Relaxed surfaces of Ba5As3 (P63/mcm)

Miller indices refer to the conventional cell with roughly a = 9.5 Å, c = 7.8 Å. A slab's termination, or an adsorbate's site, needn't be the most stable one. Unless it was free, the lattice is the bulk crystal's, which may come from another functional.

A (10-10) slab (12 As and 20 Ba atoms, net moment 4 μB), relaxed in r2SCAN+rVV10 with the first 16 atoms held:
32
Lattice="7.5976 0 0 0 9.4719 0 0 0 32.2058" pbc="T T F"
As 1.899 2.879 12.887
As 5.698 6.593 12.887
Ba 0 0 13.369
Ba 3.799 0 13.369
Ba 5.698 3.517 13.992
Ba 1.899 5.955 13.992
As 5.698 1.022 16.103
Ba 1.899 2.298 16.103
Ba 5.698 7.174 16.103
As 1.899 8.449 16.103
Ba 5.698 3.517 18.214
Ba 1.899 5.955 18.214
Ba 0 0 18.837
Ba 3.799 0 18.837
As 1.899 2.879 19.319
As 5.698 6.593 19.319
Ba 1.899 6.758 7.708
As 1.899 3.89 8.33
Ba 1.899 1.237 9.953
Ba 5.698 8.233 10.099
Ba 3.839 4.521 10.689
Ba 7.558 4.521 10.689
As 1.899 7.571 10.903
As 5.698 1.688 11.199
As 1.899 7.784 21.007
As 5.698 1.901 21.302
Ba 0.04 4.951 21.517
Ba 3.759 4.951 21.517
Ba 1.899 1.239 22.106
Ba 5.698 8.235 22.252
As 5.698 5.582 23.875
Ba 5.698 2.714 24.498

A (0001) slab (18 As and 30 Ba atoms, net moment 4.2 μB), relaxed in r2SCAN+rVV10 with the first 18 atoms held:
48
Lattice="9.4719 0 0 -4.7359 8.2029 0 0 0 38.5929" pbc="T T F"
Ba 4.736 2.734 15.498
Ba 0 5.469 15.498
Ba 2.438 0 17.397
As 5.758 0 17.397
Ba -1.219 2.111 17.397
As 1.857 3.216 17.397
As -2.879 4.987 17.397
Ba 3.517 6.092 17.397
Ba 4.736 2.734 19.296
Ba 0 5.469 19.296
As 3.713 0 21.196
Ba 7.034 0 21.196
Ba 1.219 2.111 21.196
As -1.857 3.216 21.196
As 2.879 4.987 21.196
Ba -3.517 6.092 21.196
Ba 4.736 2.734 23.095
Ba 0 5.469 23.095
Ba 4.736 2.734 8.062
As 5.794 0.225 9.869
As 2.034 3.072 9.869
As 6.38 4.905 9.869
Ba -1.154 2.263 10.11
Ba 3.353 6.072 10.11
Ba -2.199 8.071 10.11
Ba 0 5.469 11.495
Ba 4.736 2.734 11.815
As -1.795 3.222 13.583
As 2.843 5.037 13.583
As -1.048 8.146 13.583
Ba 7.006 0.013 13.7
Ba 1.244 2.129 13.7
Ba 5.957 6.061 13.7
Ba -1.221 2.142 24.892
Ba 3.492 6.074 24.892
Ba -2.27 8.19 24.892
As 5.784 0.057 25.01
As 1.893 3.165 25.01
As 6.531 4.98 25.01
Ba 0 5.469 26.778
Ba 4.736 2.734 27.098
Ba 6.935 0.132 28.483
Ba 1.383 2.131 28.483
Ba 5.89 5.94 28.483
As -1.644 3.298 28.724
As 2.702 5.13 28.724
As -1.058 7.977 28.724
Ba 0 5.469 30.531

A (30-32) slab (30 As and 50 Ba atoms, net moment 2 μB), relaxed in r2SCAN+rVV10 with the first 28 atoms held:
80
Lattice="9.4719 0 0 0 28.0832 0 0 0 26.8961" pbc="T T F"
As 1.857 5.829 11.62
As 2.879 19.871 11.62
Ba 5.955 1.066 11.735
Ba 8.253 15.108 11.735
Ba 0 2.972 12.338
Ba 4.736 7.652 12.338
Ba 4.736 17.013 12.338
Ba 0 21.694 12.338
Ba 1.219 9.558 12.942
Ba 3.517 23.599 12.942
As 6.593 4.795 13.057
As 7.615 18.836 13.057
Ba 2.438 13.874 13.448
As 5.758 13.874 13.448
Ba 2.298 27.916 13.448
As 8.449 27.916 13.448
As 7.615 8.912 13.839
As 6.593 22.954 13.839
Ba 3.517 4.149 13.954
Ba 1.219 18.191 13.954
Ba 0 6.055 14.558
Ba 4.736 10.735 14.558
Ba 4.736 20.097 14.558
Ba 0 24.777 14.558
Ba 8.253 12.641 15.162
Ba 5.955 26.683 15.162
As 2.879 7.878 15.276
As 1.857 21.92 15.276
Ba 6.603 1.119 7.286
Ba 7.605 15.16 7.286
Ba 1.379 3.049 8.387
Ba 3.357 17.091 8.387
Ba 2.824 8.165 9.111
Ba 1.912 22.206 9.111
As 5.731 7.459 9.312
As 7.935 12.843 9.269
Ba 1.502 12.864 9.257
As 8.477 21.5 9.312
Ba 3.234 26.906 9.257
As 6.273 26.885 9.269
As 7.893 2.828 9.506
As 6.314 16.869 9.506
Ba 4.848 4.379 10.064
Ba 9.36 18.421 10.064
Ba 4.994 13.651 10.264
Ba 9.214 27.693 10.264
Ba 8.254 6.03 10.51
Ba 5.954 20.071 10.51
Ba 6.768 10.257 10.673
Ba 7.439 24.298 10.673
As 2.78 1.659 10.866
As 1.956 15.701 10.866
As 3.441 10.795 11.051
As 1.295 24.836 11.051
As 1.295 2.913 15.845
As 3.441 16.954 15.845
As 1.956 12.048 16.03
As 2.78 26.09 16.03
Ba 7.439 3.45 16.223
Ba 6.768 17.492 16.223
Ba 5.954 7.677 16.386
Ba 8.254 21.719 16.386
Ba 9.214 0.056 16.632
Ba 4.994 14.097 16.632
Ba 9.36 9.328 16.832
Ba 4.848 23.37 16.832
As 6.314 10.879 17.39
As 7.893 24.921 17.39
Ba 3.234 0.843 17.639
As 6.273 0.864 17.627
As 8.477 6.248 17.584
Ba 1.502 14.885 17.639
As 7.935 14.905 17.627
As 5.731 20.29 17.584
Ba 1.912 5.543 17.785
Ba 2.824 19.584 17.785
Ba 3.357 10.658 18.509
Ba 1.379 24.7 18.509
Ba 7.605 12.588 19.61
Ba 6.603 26.63 19.61

A (11-21) slab (18 As and 30 Ba atoms, net moment 3.4 μB), relaxed in r2SCAN+rVV10 with the first 22 atoms held:
48
Lattice="12.1425 0 0 1.0596 12.0962 0 0 0 27.8572" pbc="T T F"
Ba 4.754 0.647 11.919
Ba 1.06 4.679 11.919
Ba 9.27 5.63 11.949
Ba 6.418 8.743 11.949
Ba 12.598 8.679 11.889
Ba 9.745 11.792 11.889
Ba 0.822 0.753 12.865
As 10.565 2.917 13.358
As 3.827 10.27 13.358
As 3.696 3.387 13.792
Ba 7.131 2.825 13.929
Ba 3.437 6.857 13.929
As 6.871 6.295 14.066
As 12.145 6.766 14.5
As 7.799 11.508 14.5
Ba 9.745 8.929 14.993
Ba 4.15 0.939 15.908
Ba 1.297 4.052 15.908
Ba 9.508 5.003 15.938
Ba 5.813 9.035 15.938
Ba 10.112 1.003 15.968
Ba 1.881 9.986 15.968
Ba 0.984 8.125 8.146
Ba 1.975 4.604 8.229
Ba 5.558 1.46 8.313
Ba 9.37 8.946 8.892
As 11.315 5.863 9.357
As 6.863 10.752 9.534
As 12.1 10.9 9.626
Ba 10.546 2.363 9.737
Ba 3.465 10.601 9.827
As 2.465 2.036 9.949
As 3.054 7.145 10.394
As 7.419 2.568 10.642
Ba 5.124 4.741 11.112
Ba 5.443 4.941 16.745
As 3.148 7.114 17.215
As 7.513 2.538 17.463
As 8.102 7.646 17.909
Ba 8.162 11.177 18.03
Ba 12.164 7.32 18.12
As 11.669 10.878 18.231
As 4.763 11.027 18.323
As 11.395 3.819 18.5
Ba 1.197 0.736 18.965
Ba 5.01 8.222 19.544
Ba 8.592 5.078 19.628
Ba 9.584 1.557 19.711

A (10-11) slab (12 As and 20 Ba atoms, net moment 2 μB), relaxed in r2SCAN+rVV10 with the first 12 atoms held:
32
Lattice="9.4719 0 0 4.7359 11.1809 0 0 0 26.4836" pbc="T T F"
Ba 4.736 3.157 11.152
As 2.879 0.213 11.289
Ba 10.691 10.584 12.039
Ba 8.253 4.905 12.122
As 1.857 4.094 12.872
Ba 9.472 1.151 13.01
Ba 7.034 9.035 13.474
As 13.185 9.035 13.474
Ba 4.736 5.738 13.939
As 6.593 2.795 14.076
Ba 3.517 1.984 14.826
Ba 10.691 7.486 14.909
Ba 5.487 0.562 8.112
As 3.857 3.463 8.086
Ba 6.658 4.595 8.115
Ba 1.323 1.833 8.962
As 10.833 8.749 9.344
Ba 7.804 8.761 9.288
As 7.683 1.953 9.993
Ba 2.623 5.925 10.005
Ba 4.317 9.443 10.241
As 5.886 6.514 10.63
As 7.614 6.678 15.568
Ba 9.793 3.773 15.889
As 1.147 0.278 16.04
Ba 7.356 0.275 16.069
As 3.163 5.207 16.725
Ba 4.575 8.425 16.829
Ba 6.187 4.634 17.525
Ba 8.077 9.435 17.553
As 11.104 9.046 17.842
Ba 11.014 6.3 19.148

A (11-23) slab (30 As and 50 Ba atoms, net moment 5.9 μB), relaxed in r2SCAN+rVV10 with the first 26 atoms held:
80
Lattice="16.4058 0 0 8.2029 16.1117 0 0 0 27.1188" pbc="T T F"
Ba 8.203 12.596 11.851
As 11.419 12.083 12.125
As 21.393 12.083 12.125
As 8.203 3.577 12.367
Ba 10.937 15.518 12.443
Ba 21.874 15.518 12.443
As 16.406 11.348 12.519
As 3.216 2.841 12.76
As 13.19 2.841 12.76
Ba 16.406 2.329 13.034
Ba 6.092 1.377 13.543
Ba 10.314 1.377 13.543
Ba 5.469 5.374 13.559
Ba 10.937 5.374 13.559
Ba 6.092 9.371 13.576
Ba 10.314 9.371 13.576
Ba 16.406 8.42 14.085
As 13.19 7.907 14.359
As 19.622 7.907 14.359
As 8.203 15.512 14.6
Ba 13.671 11.342 14.676
Ba 19.14 11.342 14.676
As 8.203 7.171 14.752
As 13.19 14.776 14.993
As 19.622 14.776 14.993
Ba 16.406 14.264 15.267
Ba 5.946 8.578 8.091
Ba 10.46 8.578 8.091
As 13.168 10.218 8.145
As 19.643 10.218 8.145
Ba 14.055 7.122 8.187
Ba 18.756 7.122 8.187
Ba 16.406 10.876 8.864
Ba 10.924 12.498 9.032
Ba 21.888 12.498 9.032
Ba 8.203 0.189 9.336
Ba 2.232 1.524 9.368
Ba 14.174 1.524 9.368
As 8.203 10.285 9.512
Ba 5.603 3.509 10.101
Ba 10.803 3.509 10.101
As 5.074 0.258 10.153
As 11.332 0.258 10.153
As 8.203 15.412 10.157
As 16.406 7.796 10.266
As 4.89 6.786 10.515
As 11.516 6.786 10.515
Ba 8.203 6.812 11.006
Ba 13.469 9.499 11.254
Ba 19.342 9.499 11.254
Ba 14.325 5.627 11.741
Ba 18.486 5.627 11.741
Ba 14.231 13.677 11.651
Ba 18.581 13.677 11.651
Ba 2.799 1.398 15.847
Ba 13.607 1.398 15.847
Ba 14.274 5.239 16.114
Ba 18.538 5.239 16.114
Ba 8.203 3.658 16.165
Ba 10.439 13.682 16.209
Ba 22.372 13.682 16.209
As 16.406 2.999 16.49
As 5.056 3.956 16.517
As 11.35 3.956 16.517
As 11.122 10.539 16.841
As 21.69 10.539 16.841
Ba 5.692 7.193 16.947
Ba 10.714 7.193 16.947
As 16.406 11.417 16.97
As 8.203 0.542 17.785
Ba 13.978 9.453 17.82
Ba 18.833 9.453 17.82
Ba 8.203 10.253 18.049
Ba 13.982 14.283 18.069
Ba 18.83 14.283 18.069
As 11.324 15.88 18.646
As 21.487 15.88 18.646
Ba 16.406 0.794 18.754
Ba 5.408 1.981 18.953
Ba 10.997 1.981 18.953

A (11-23) slab (30 As and 50 Ba atoms, net moment 3.8 μB), relaxed in r2SCAN+rVV10 with the first 26 atoms held:
80
Lattice="16.4058 0 0 8.2029 16.1117 0 0 0 27.1188" pbc="T T F"
Ba 8.203 12.596 11.851
As 11.419 12.083 12.125
As 21.393 12.083 12.125
As 8.203 3.577 12.367
Ba 10.937 15.518 12.443
Ba 21.874 15.518 12.443
As 16.406 11.348 12.519
As 3.216 2.841 12.76
As 13.19 2.841 12.76
Ba 16.406 2.329 13.034
Ba 6.092 1.377 13.543
Ba 10.314 1.377 13.543
Ba 5.469 5.374 13.559
Ba 10.937 5.374 13.559
Ba 6.092 9.371 13.576
Ba 10.314 9.371 13.576
Ba 16.406 8.42 14.085
As 13.19 7.907 14.359
As 19.622 7.907 14.359
As 8.203 15.512 14.6
Ba 13.671 11.342 14.676
Ba 19.14 11.342 14.676
As 8.203 7.171 14.752
As 13.19 14.776 14.993
As 19.622 14.776 14.993
Ba 16.406 14.264 15.267
Ba 5.942 8.586 8.083
Ba 10.464 8.586 8.083
As 13.17 10.228 8.147
As 19.641 10.228 8.147
Ba 14.064 7.14 8.174
Ba 18.748 7.14 8.174
Ba 16.406 10.883 8.881
Ba 10.928 12.508 9.037
Ba 21.883 12.508 9.037
Ba 8.203 0.182 9.34
Ba 2.221 1.506 9.355
Ba 14.185 1.506 9.355
As 8.203 10.265 9.531
As 5.062 0.242 10.133
As 11.343 0.242 10.133
Ba 5.599 3.486 10.123
Ba 10.806 3.486 10.123
As 8.203 15.4 10.139
As 16.406 7.797 10.257
As 4.88 6.76 10.48
As 11.526 6.76 10.48
Ba 8.203 6.816 10.991
Ba 13.466 9.493 11.255
Ba 19.346 9.493 11.255
Ba 14.325 5.633 11.746
Ba 18.487 5.633 11.746
Ba 14.228 13.678 11.661
Ba 18.583 13.678 11.661
Ba 2.807 1.398 15.85
Ba 13.599 1.398 15.85
Ba 14.314 5.25 16.105
Ba 18.498 5.25 16.105
Ba 8.203 3.652 16.185
Ba 10.441 13.672 16.204
Ba 22.37 13.672 16.204
As 16.406 2.975 16.47
As 5.048 3.974 16.523
As 11.357 3.974 16.523
As 11.14 10.522 16.831
As 21.672 10.522 16.831
Ba 5.725 7.192 16.976
Ba 10.681 7.192 16.976
As 16.406 11.459 17.003
Ba 14.063 9.385 17.749
Ba 18.748 9.385 17.749
As 8.203 0.539 17.779
Ba 8.203 10.267 18.024
Ba 13.984 14.263 18.077
Ba 18.828 14.263 18.077
As 11.324 15.873 18.64
As 21.488 15.873 18.64
Ba 16.406 0.785 18.752
Ba 5.403 1.978 18.95
Ba 11.002 1.978 18.95

A (21-32) slab (30 As and 50 Ba atoms, net moment 10 μB), relaxed in r2SCAN+rVV10 with the first 32 atoms held:
80
Lattice="12.1425 0 0 2.6348 20.2398 0 0 0 28.3284" pbc="T T F"
As 1.577 9.061 12.185
Ba 5.012 9.639 12.163
Ba 6.329 19.759 12.163
As 4.621 13.098 12.281
Ba 6.567 15.723 12.31
Ba 7.626 0.445 12.38
As 8.446 9.436 12.704
Ba 4.299 3.445 12.928
Ba 10.479 3.496 12.999
As 8.966 17.746 13.223
Ba 7.151 6.497 13.546
Ba 10.845 11.458 13.617
As 12.791 14.084 13.646
As 3.692 18.12 13.741
Ba 11.083 7.423 13.764
Ba 12.4 17.543 13.764
As 10.025 0.677 14.587
Ba 1.317 1.255 14.565
Ba 2.635 11.374 14.565
As 0.926 4.713 14.683
Ba 2.872 7.339 14.712
Ba 6.567 12.301 14.782
As 4.752 1.051 15.106
Ba 3.239 15.301 15.33
Ba 9.419 15.352 15.401
As 5.272 9.361 15.624
Ba 6.091 18.352 15.948
Ba 7.151 3.074 16.019
As 9.097 5.699 16.048
As 12.14 9.736 16.143
Ba 8.706 9.158 16.166
Ba 10.023 19.278 16.166
Ba 4.083 7.786 8.155
As 1.408 6.136 8.262
Ba 2.854 0.183 8.536
Ba 5.486 14.692 8.499
Ba 3.78 3.939 8.829
Ba 11.529 3.876 8.828
As 5.286 10.529 9.053
As 8.242 14.886 9.509
Ba 11.767 8.399 9.631
Ba 9.042 18.017 9.69
Ba 7.668 7.949 9.842
As 5.203 17.678 9.821
As 5.507 1.227 9.94
Ba 7.47 3.839 10.013
Ba 2.516 11.674 10.331
Ba 7.622 12.014 10.611
As 12.193 17.789 10.611
As 1.569 2.351 10.84
As 10.043 5.911 10.863
As 5.087 6.121 10.983
Ba 10.874 14.935 11.156
Ba 14.376 19.952 11.239
Ba 2.777 16.032 11.323
Ba 1.693 5.761 11.457
Ba 12.025 13.036 16.872
Ba 10.941 2.765 17.006
Ba 14.119 19.085 17.089
Ba 2.844 3.862 17.172
As 8.631 12.676 17.345
As 3.675 12.886 17.466
As 12.149 16.446 17.488
As 1.524 1.008 17.717
Ba 6.095 6.783 17.717
Ba 11.202 7.123 17.998
Ba 6.247 14.958 18.316
As 8.211 17.57 18.388
As 8.515 1.119 18.507
Ba 6.05 10.848 18.486
Ba 4.676 0.78 18.638
Ba 1.951 10.398 18.698
As 5.476 3.911 18.819
As 8.432 8.268 19.275
Ba 2.188 14.921 19.501
Ba 9.938 14.858 19.499
Ba 8.232 4.105 19.83
Ba 10.864 18.614 19.792
As 12.309 12.661 20.066
Ba 9.635 11.011 20.174

A (22-41) slab (30 As and 50 Ba atoms, net moment 9.6 μB), relaxed in r2SCAN+rVV10 with the first 30 atoms held:
80
Lattice="16.4058 0 0 8.2029 15.9162 0 0 0 27.1036" pbc="T T F"
As 16.406 7.353 11.702
Ba 16.406 3.347 11.79
Ba 10.314 15.274 11.823
Ba 22.497 15.274 11.823
As 3.216 3.174 12.344
As 13.19 3.174 12.344
Ba 13.671 13.098 12.421
Ba 19.14 13.098 12.421
As 4.987 7.105 12.499
As 11.419 7.105 12.499
Ba 6.092 10.922 13.02
Ba 10.314 10.922 13.02
As 8.203 2.926 13.141
Ba 8.203 6.932 13.053
Ba 5.469 0.808 13.552
Ba 10.937 0.808 13.552
As 16.406 14.607 13.963
Ba 14.295 6.611 14.084
Ba 18.517 6.611 14.084
Ba 16.406 10.601 14.05
As 13.19 10.428 14.605
As 19.622 10.428 14.605
Ba 5.469 4.435 14.682
Ba 10.937 4.435 14.682
As 11.419 14.359 14.759
As 21.393 14.359 14.759
Ba 2.111 2.259 15.281
Ba 14.295 2.259 15.281
Ba 8.203 14.186 15.314
As 8.203 10.179 15.402
Ba 16.409 7.3 7.899
Ba 14.158 11.338 8.239
Ba 11.556 14.334 8.247
As 19.282 8.591 8.334
Ba 18.983 11.766 8.323
As 13.444 8.34 8.35
Ba 14.156 1.635 8.764
As 16.319 4.133 8.752
Ba 2.401 2.152 8.863
As 8.471 15.663 9.265
Ba 5.754 8.55 9.495
Ba 10.595 8.518 9.504
Ba 8.04 12.446 9.46
As 11.418 11.812 10.101
Ba 19.057 5.866 10.231
As 21.426 11.761 10.238
As 5.022 0.097 10.267
As 11.353 0.069 10.341
Ba 13.804 5.737 10.261
Ba 16.405 15.179 10.54
Ba 10.411 3.252 10.718
Ba 6 3.381 10.723
As 16.418 11.785 10.699
Ba 13.93 9.398 11.387
Ba 18.827 9.464 11.365
Ba 5.782 8.069 15.739
Ba 10.678 8.135 15.716
As 8.19 5.748 16.405
Ba 18.609 14.152 16.381
Ba 14.198 14.281 16.385
Ba 8.203 2.354 16.564
As 5.053 1.547 16.762
As 11.384 1.52 16.836
Ba 10.805 11.796 16.842
As 3.182 5.772 16.865
Ba 21.957 11.667 16.873
As 13.191 5.721 17.002
Ba 16.569 5.087 17.643
Ba 14.014 9.015 17.6
Ba 18.855 8.983 17.609
As 16.137 1.87 17.839
Ba 22.208 15.381 18.241
Ba 10.452 15.898 18.34
As 8.29 13.4 18.351
Ba 5.626 5.767 18.781
As 5.326 8.942 18.77
As 11.165 9.193 18.753
Ba 13.053 3.199 18.857
Ba 10.451 6.194 18.864
Ba 8.199 10.233 19.205

A (30-31) slab (30 As and 50 Ba atoms, net moment 5.9 μB), relaxed in r2SCAN+rVV10 with the first 26 atoms held:
80
Lattice="9.4719 0 0 4.7359 24.224 0 0 0 28.6638" pbc="T T F"
As 5.758 23.234 12.402
Ba 11.91 23.234 12.402
As 11.329 14.996 12.856
Ba 3.517 6.873 12.989
Ba 9.472 8.871 13.046
Ba 4.736 16.946 13.046
Ba 10.691 18.944 13.102
As 2.879 10.822 13.235
Ba 2.298 2.584 13.689
As 8.449 2.584 13.689
As 7.615 18.57 14.142
Ba 5.955 10.448 14.275
Ba 9.472 12.446 14.332
Ba 4.736 20.52 14.332
Ba 8.253 22.519 14.389
As 6.593 14.396 14.522
Ba 7.174 6.158 14.975
As 10.494 6.158 14.975
As 11.329 22.145 15.428
Ba 3.517 14.022 15.561
Ba 9.472 16.02 15.618
Ba 4.736 24.095 15.618
Ba 5.955 1.869 15.675
As 12.351 17.97 15.808
Ba 2.298 9.733 16.261
As 8.449 9.733 16.261
Ba 6.726 2.169 7.214
Ba 1.425 5.142 8.281
Ba 6.517 13.416 8.511
Ba 10.896 20.891 8.773
As 3.552 12.791 8.907
As 8.001 21.453 9.032
As 7.933 4.296 9.103
Ba 5.153 5.921 9.291
As 11.647 24.178 9.373
Ba 8.181 8.696 9.459
Ba 4.978 22.126 9.49
Ba 12.299 15.964 9.572
Ba 3.704 0.115 10.083
Ba 4.225 9.831 10.137
As 5.87 15.995 10.148
As 1.679 7.757 10.281
Ba 9.503 1.695 10.61
As 2.884 3.681 10.711
Ba 6.861 19.097 10.716
Ba 10.66 12.238 10.789
As 13.035 19.76 11.175
As 7.542 11.433 11.274
Ba 5.973 3.162 11.637
Ba 9.413 5.315 11.855
Ba 4.826 13.275 11.929
As 6.573 7.313 11.953
Ba 8.292 15.616 12.034
Ba 5.916 17.35 16.63
As 2.899 1.429 16.71
Ba 9.382 19.691 16.734
Ba 9.531 3.427 16.809
Ba 3.499 5.581 17.027
As 6.666 21.534 17.39
As 10.645 13.206 17.489
Ba 7.347 13.869 17.948
Ba 13.019 20.728 17.875
As 6.588 5.061 17.952
Ba 9.44 7.047 18.054
As 7.793 0.985 18.382
As 8.338 16.971 18.516
Ba 9.983 23.136 18.527
Ba 5.768 8.627 18.58
Ba 11.38 17.002 19.092
Ba 1.291 0.046 19.205
Ba 9.23 10.84 19.174
As 2.561 8.789 19.291
Ba 4.319 2.821 19.373
As 1.539 4.446 19.56
As 6.207 11.513 19.632
As 10.655 20.175 19.757
Ba 3.312 12.075 19.891
Ba 7.691 19.55 20.153
Ba 8.046 3.6 20.383
Ba 2.745 6.573 21.45

A (30-31) slab (30 As and 50 Ba atoms, net moment 6.5 μB), relaxed in r2SCAN+rVV10 with the first 26 atoms held:
80
Lattice="9.4719 0 0 4.7359 24.224 0 0 0 28.6638" pbc="T T F"
As 5.758 23.234 12.402
Ba 11.91 23.234 12.402
As 11.329 14.996 12.856
Ba 3.517 6.873 12.989
Ba 9.472 8.871 13.046
Ba 4.736 16.946 13.046
Ba 10.691 18.944 13.102
As 2.879 10.822 13.235
Ba 2.298 2.584 13.689
As 8.449 2.584 13.689
As 7.615 18.57 14.142
Ba 5.955 10.448 14.275
Ba 9.472 12.446 14.332
Ba 4.736 20.52 14.332
Ba 8.253 22.519 14.389
As 6.593 14.396 14.522
Ba 7.174 6.158 14.975
As 10.494 6.158 14.975
As 11.329 22.145 15.428
Ba 3.517 14.022 15.561
Ba 9.472 16.02 15.618
Ba 4.736 24.095 15.618
Ba 5.955 1.869 15.675
As 12.351 17.97 15.808
Ba 2.298 9.733 16.261
As 8.449 9.733 16.261
Ba 6.741 2.083 7.235
Ba 1.425 5.119 8.276
Ba 6.555 13.416 8.517
As 3.585 12.811 8.912
As 7.944 4.248 9.083
Ba 10.998 20.763 9.103
Ba 5.163 5.904 9.224
As 11.89 23.974 9.198
Ba 8.192 8.687 9.462
Ba 12.397 15.986 9.563
Ba 5.12 22.131 9.57
As 5.968 16.044 10.128
Ba 4.22 9.834 10.153
Ba 3.909 0.096 10.303
As 1.691 7.727 10.255
Ba 9.543 1.642 10.565
As 2.938 3.646 10.69
Ba 10.688 12.263 10.804
Ba 7.033 19.185 10.952
As 7.566 11.446 11.218
As 13.253 19.688 11.184
As 9.234 21.444 11.398
Ba 6.013 3.407 11.75
Ba 9.474 5.286 11.843
As 6.585 7.211 11.915
Ba 4.847 13.271 11.938
Ba 8.293 15.559 12.063
Ba 5.915 17.407 16.601
As 2.886 1.531 16.749
Ba 9.361 19.695 16.726
Ba 9.47 3.456 16.821
Ba 3.459 5.335 16.913
As 4.974 11.523 17.266
As 6.642 21.52 17.446
As 10.427 13.278 17.479
Ba 7.175 13.782 17.711
Ba 12.992 20.703 17.86
As 6.534 5.096 17.974
Ba 9.401 7.1 18.098
As 7.781 1.015 18.408
Ba 5.563 8.646 18.36
As 8.24 16.922 18.536
Ba 9.988 23.132 18.511
Ba 9.088 10.835 19.094
Ba 11.282 16.98 19.101
Ba 1.279 0.055 19.202
Ba 4.309 2.838 19.44
As 2.318 8.992 19.466
As 1.528 4.494 19.581
Ba 3.209 12.203 19.561
As 10.622 20.155 19.752
Ba 7.653 19.55 20.147
Ba 8.047 3.624 20.388
Ba 2.731 6.659 21.429

A (21-31) slab (24 As and 40 Ba atoms, net moment 6 μB), relaxed in r2SCAN+rVV10 with the first 32 atoms held:
64
Lattice="12.1425 0 0 -6.3291 16.9357 0 0 0 28.633" pbc="T T F"
Ba 4.754 2.536 11.924
As -4.343 13.699 11.854
Ba 8.686 1.605 12.121
Ba 3.437 9.046 12.403
As 6.871 8.533 12.669
Ba 0.822 2.863 12.818
As -1.577 5.082 12.783
Ba -2.397 11.311 12.945
Ba 5.209 15.517 12.86
Ba -0.971 15.593 12.902
As 0.002 9.092 12.979
As 3.696 5.642 13.093
Ba 7.131 5.129 13.36
Ba 1.881 12.569 13.641
Ba 5.813 11.638 13.838
As 2.768 0.475 13.909
As 6.74 1.948 14.724
Ba -2.635 7.721 14.795
Ba 1.297 6.79 14.992
Ba -3.952 14.231 15.273
As -0.518 13.718 15.54
Ba 4.15 3.766 15.731
Ba 5.576 8.049 15.688
As 3.177 10.267 15.654
Ba 10.112 3.843 15.773
As 4.756 14.277 15.85
Ba 2.357 16.496 15.815
As -3.692 10.827 15.964
Ba -0.258 10.314 16.23
Ba 0.822 0.818 16.512
Ba -1.575 16.823 16.709
As 7.522 5.66 16.779
Ba 3.54 1.414 7.636
Ba 7.498 1.866 8.135
As 3.139 8.324 9.335
Ba 5.877 14.018 9.306
Ba -1.013 3.135 9.379
Ba 4.622 5.561 9.67
As 2.132 3.217 9.837
Ba 5.804 9.954 9.801
As 5.615 0.109 9.881
Ba 0.938 10.459 9.927
As 10.777 0.031 10.018
Ba 1.835 14.894 10.004
As 7.598 4.149 10.166
Ba 9.093 7.073 10.72
Ba -3.987 16.682 10.707
As 3.746 12.27 10.947
Ba 1.115 6.334 11.065
As -0.306 6.896 17.598
Ba 1.992 12.994 17.758
Ba 6.24 12.274 17.937
As 10.462 1.887 18.219
Ba 7.202 2.713 18.272
As 3.512 2.476 18.532
As -4.311 15.204 18.518
Ba -1.615 13.386 18.68
Ba -2.648 8.582 18.76
Ba 2.145 8.784 18.788
Ba 0.663 4.045 18.877
As 0.743 16.025 18.862
As -0.1 10.726 19.328
Ba 4.316 15.968 19.276
Ba 3.991 0.068 20.336

A (22-41) slab (30 As and 50 Ba atoms, net moment 8 μB), relaxed in r2SCAN+rVV10 with the first 30 atoms held:
80
Lattice="16.4058 0 0 8.2029 15.9162 0 0 0 27.0265" pbc="T T F"
As 8.203 8.763 11.702
Ba 6.092 0.767 11.823
Ba 10.314 0.767 11.823
Ba 8.203 4.756 11.79
As 4.987 4.583 12.344
As 11.419 4.583 12.344
Ba 10.937 14.507 12.421
Ba 21.874 14.507 12.421
As 13.19 8.514 12.499
As 19.622 8.514 12.499
Ba 14.295 12.331 13.02
Ba 18.517 12.331 13.02
As 16.406 4.335 13.141
Ba 16.406 8.341 13.053
Ba 2.734 2.218 13.552
Ba 13.671 2.218 13.552
As 16.406 0.1 13.963
Ba 6.092 8.02 14.084
Ba 10.314 8.02 14.084
Ba 8.203 12.01 14.05
As 11.419 11.837 14.605
As 21.393 11.837 14.605
Ba 13.671 5.844 14.682
Ba 19.14 5.844 14.682
As 13.19 15.768 14.759
As 19.622 15.768 14.759
Ba 6.092 3.668 15.281
Ba 10.314 3.668 15.281
Ba 16.406 15.595 15.314
As 16.406 11.589 15.402
Ba 8.203 8.676 7.879
Ba 10.47 12.8 8.241
Ba 22.342 12.8 8.241
Ba 13.125 15.697 8.213
Ba 19.686 15.697 8.213
As 5.288 9.817 8.342
As 11.118 9.817 8.342
As 8.203 5.583 8.774
Ba 5.89 3.462 8.869
Ba 10.515 3.462 8.869
As 8.203 1.04 9.176
Ba 14.024 9.921 9.404
Ba 18.788 9.921 9.404
Ba 16.406 13.592 9.586
As 13.137 13.237 10.129
As 19.674 13.237 10.129
As 3.2 1.465 10.211
As 13.206 1.465 10.211
Ba 5.547 7.225 10.284
Ba 10.858 7.225 10.284
Ba 16.406 0.63 10.462
Ba 14.195 4.742 10.721
Ba 18.616 4.742 10.721
As 8.203 13.165 10.714
Ba 5.727 10.81 11.397
Ba 10.678 10.81 11.397
Ba 13.956 9.491 15.733
Ba 18.855 9.491 15.733
Ba 10.384 15.631 16.357
Ba 22.427 15.631 16.357
Ba 16.406 3.733 16.502
As 16.406 7.136 16.457
As 3.114 2.889 16.742
As 13.291 2.889 16.742
As 5.09 7.133 16.875
As 11.315 7.133 16.875
Ba 13.831 13.128 16.901
Ba 18.981 13.128 16.901
As 8.203 3.063 17.561
Ba 5.803 10.332 17.565
Ba 10.603 10.332 17.565
Ba 8.203 6.293 17.687
Ba 5.807 1.228 18.236
Ba 10.599 1.228 18.236
As 16.406 14.74 18.35
Ba 13.786 7.202 18.754
Ba 19.025 7.202 18.754
As 13.456 10.378 18.761
As 19.355 10.378 18.761
Ba 16.406 11.488 19.161
